Relaxed structures from a DFT study of TaCp(CO)4 adsorbed on Al-terminated Al3Ta(110)

They can include metastable forms and reference structures, such as a clean host or a free molecule. Learned potentials proposed many of the starting structures, and made any amorphous part.

A slab (Al88C9H5O4Ta25), relaxed in rev-vdW-DF2 with the first 64 atoms held:
131
Lattice="13.8361 0 0 -3.2695 13.4442 0 0 0 27.5" pbc="T T F"
Al 2.39 0.84 6
Al 9.308 0.84 6
Al 0.252 2.521 6
Al 7.17 2.521 6
Al 5.032 4.201 6
Al 11.95 4.201 6
Al 2.893 5.882 6
Al 9.811 5.882 6
Al 0.755 7.562 6
Al 7.673 7.562 6
Al -1.383 9.243 6
Al 5.535 9.243 6
Al 3.397 10.923 6
Al 10.315 10.923 6
Al 1.259 12.604 6
Al 8.177 12.604 6
Al 0 0 7.36
Ta 6.918 0 7.36
Al 4.78 1.681 7.36
Ta 11.698 1.681 7.36
Ta 2.642 3.361 7.36
Al 9.56 3.361 7.36
Al 0.503 5.042 7.36
Ta 7.421 5.042 7.36
Ta -1.635 6.722 7.36
Al 5.283 6.722 7.36
Ta 3.145 8.403 7.36
Al 10.063 8.403 7.36
Al 1.007 10.083 7.36
Ta 7.925 10.083 7.36
Ta -1.131 11.764 7.36
Al 5.787 11.764 7.36
Al 2.39 0.84 8.72
Al 9.308 0.84 8.72
Al 0.252 2.521 8.72
Al 7.17 2.521 8.72
Al 5.032 4.201 8.72
Al 11.95 4.201 8.72
Al 2.893 5.882 8.72
Al 9.811 5.882 8.72
Al 0.755 7.562 8.72
Al 7.673 7.562 8.72
Al -1.383 9.243 8.72
Al 5.535 9.243 8.72
Al 3.397 10.923 8.72
Al 10.315 10.923 8.72
Al 1.259 12.604 8.72
Al 8.177 12.604 8.72
Ta 0 0 10.079
Al 6.918 0 10.079
Ta 4.78 1.681 10.079
Al 11.698 1.681 10.079
Al 2.642 3.361 10.079
Ta 9.56 3.361 10.079
Ta 0.503 5.042 10.079
Al 7.421 5.042 10.079
Al -1.635 6.722 10.079
Ta 5.283 6.722 10.079
Al 3.145 8.403 10.079
Ta 10.063 8.403 10.079
Ta 1.007 10.083 10.079
Al 7.925 10.083 10.079
Al -1.131 11.764 10.079
Ta 5.787 11.764 10.079
Al 2.386 0.844 11.411
Al 9.309 0.853 11.423
Al 0.234 2.515 11.449
Al 7.167 2.525 11.401
Al 5.028 4.197 11.409
Al 11.948 4.183 11.45
Al 2.9 5.886 11.411
Al 9.816 5.879 11.411
Al 0.757 7.57 11.411
Al 7.678 7.564 11.41
Al -1.386 9.238 11.409
Al 5.536 9.241 11.414
Al 3.395 10.924 11.414
Al 10.32 10.921 11.402
Al 1.259 12.609 11.41
Al 8.189 12.608 11.423
Ta 6.919 0.003 12.787
Ta 2.642 3.361 12.783
Ta 7.398 5.059 12.765
Ta -1.634 6.722 12.783
Ta 3.142 8.398 12.799
Ta 7.928 10.084 12.786
Ta -1.109 11.745 12.766
Al 0.532 5.078 12.901
Al 4.774 1.677 12.998
Al 9.525 3.394 12.958
Al 5.276 6.727 13.009
Al 10.061 8.396 12.998
Al 1.014 10.078 13.009
Al 5.794 11.773 12.975
Al -3.228 13.418 12.959
Ta 11.707 1.693 13.051
Al 7.133 2.553 14.026
Al 5.02 4.211 14.045
Al 7.667 7.569 14.048
Al -1.371 9.234 14.045
Al 10.354 10.895 14.028
Al 1.268 12.599 14.048
Al 2.414 0.807 14.052
Al 9.209 0.869 14.082
Al 0.395 2.58 14.132
Al 11.974 4.354 14.134
Al 2.892 5.876 14.061
Al 9.775 5.897 14.052
Al 0.75 7.559 14.061
Al 5.533 9.249 14.051
Al 3.405 10.924 14.053
Al 8.228 12.514 14.081
C 12.145 2.252 15.039
O -0.817 3.359 15.418
H 5.87 11.708 15.934
C 13.051 0.158 16.29
C 9.87 2.624 16.288
O 0.373 0.053 16.377
Ta 11.065 0.88 16.374
O 9.479 3.719 16.382
C 6.291 12.314 16.737
H 7.975 0.414 17.053
H 8.203 11.253 17.188
C 7.506 12.054 17.425
C 5.662 13.434 17.351
C 12.044 2.155 17.675
C 9.782 0.458 18.386
O 12.575 2.852 18.423
C 7.665 13.043 18.43
H 9.572 1.278 19.068
H 8.476 13.099 19.151

A slab (Al88C9H5O4Ta25), relaxed in rev-vdW-DF2 with the first 64 atoms held:
131
Lattice="13.8361 0 0 -3.2695 13.4442 0 0 0 27.5" pbc="T T F"
Al 2.39 0.84 6
Al 9.308 0.84 6
Al 0.252 2.521 6
Al 7.17 2.521 6
Al 5.032 4.201 6
Al 11.95 4.201 6
Al 2.893 5.882 6
Al 9.811 5.882 6
Al 0.755 7.562 6
Al 7.673 7.562 6
Al -1.383 9.243 6
Al 5.535 9.243 6
Al 3.397 10.923 6
Al 10.315 10.923 6
Al 1.259 12.604 6
Al 8.177 12.604 6
Al 0 0 7.36
Ta 6.918 0 7.36
Al 4.78 1.681 7.36
Ta 11.698 1.681 7.36
Ta 2.642 3.361 7.36
Al 9.56 3.361 7.36
Al 0.503 5.042 7.36
Ta 7.421 5.042 7.36
Ta -1.635 6.722 7.36
Al 5.283 6.722 7.36
Ta 3.145 8.403 7.36
Al 10.063 8.403 7.36
Al 1.007 10.083 7.36
Ta 7.925 10.083 7.36
Ta -1.131 11.764 7.36
Al 5.787 11.764 7.36
Al 2.39 0.84 8.72
Al 9.308 0.84 8.72
Al 0.252 2.521 8.72
Al 7.17 2.521 8.72
Al 5.032 4.201 8.72
Al 11.95 4.201 8.72
Al 2.893 5.882 8.72
Al 9.811 5.882 8.72
Al 0.755 7.562 8.72
Al 7.673 7.562 8.72
Al -1.383 9.243 8.72
Al 5.535 9.243 8.72
Al 3.397 10.923 8.72
Al 10.315 10.923 8.72
Al 1.259 12.604 8.72
Al 8.177 12.604 8.72
Ta 0 0 10.079
Al 6.918 0 10.079
Ta 4.78 1.681 10.079
Al 11.698 1.681 10.079
Al 2.642 3.361 10.079
Ta 9.56 3.361 10.079
Ta 0.503 5.042 10.079
Al 7.421 5.042 10.079
Al -1.635 6.722 10.079
Ta 5.283 6.722 10.079
Al 3.145 8.403 10.079
Ta 10.063 8.403 10.079
Ta 1.007 10.083 10.079
Al 7.925 10.083 10.079
Al -1.131 11.764 10.079
Ta 5.787 11.764 10.079
Al 2.389 0.84 11.412
Al 9.308 0.841 11.413
Al 0.251 2.52 11.412
Al 7.17 2.521 11.413
Al 5.032 4.201 11.412
Al 11.949 4.201 11.413
Al 2.893 5.882 11.413
Al 9.811 5.882 11.412
Al 0.755 7.563 11.413
Al 7.674 7.562 11.409
Al -1.382 9.244 11.412
Al 5.534 9.243 11.407
Al 3.397 10.923 11.413
Al 10.315 10.925 11.412
Al 1.258 12.603 11.413
Al 8.177 12.605 11.414
Ta 6.917 0 12.793
Ta 11.697 1.68 12.796
Ta 2.64 3.36 12.793
Ta 7.422 5.043 12.795
Ta -1.634 6.723 12.792
Ta 3.147 8.403 12.798
Ta 7.925 10.085 12.784
Ta -1.133 11.762 12.796
Al 4.778 1.678 13.003
Al 9.559 3.361 13.005
Al 0.502 5.04 13.002
Al 5.285 6.722 12.998
Al 10.065 8.406 13
Al 1.007 10.082 13.005
Al 5.788 11.766 13.002
Al 10.564 13.442 13.005
Al 5.028 4.199 14.049
Al 9.815 5.887 14.048
Al 7.676 7.576 14.044
Al 5.54 9.25 14.039
Al 2.388 0.838 14.052
Al 9.307 0.839 14.055
Al 0.25 2.52 14.052
Al 7.168 2.519 14.052
Al 11.949 4.203 14.053
Al 2.892 5.879 14.051
Al 0.754 7.561 14.053
Al -1.384 9.241 14.053
Al 3.397 10.927 14.053
Al 10.309 10.921 14.053
Al 1.257 12.603 14.053
Al 8.174 12.599 14.056
H 5.309 6.828 16.227
H 7.563 5.4 16.569
O 9.841 8.794 16.937
O 6.395 10.643 17.1
C 5.699 6.474 17.182
C 6.889 5.715 17.364
C 8.874 8.447 17.48
C 6.691 9.638 17.602
C 5.095 6.664 18.46
Ta 7.182 7.852 18.523
H 4.158 7.179 18.653
C 7.027 5.434 18.75
H 7.831 4.862 19.207
C 5.92 6.019 19.433
C 8.746 7.943 19.872
C 6.587 9.154 20.01
H 5.723 5.959 20.5
O 9.619 7.972 20.634
O 6.23 9.866 20.852
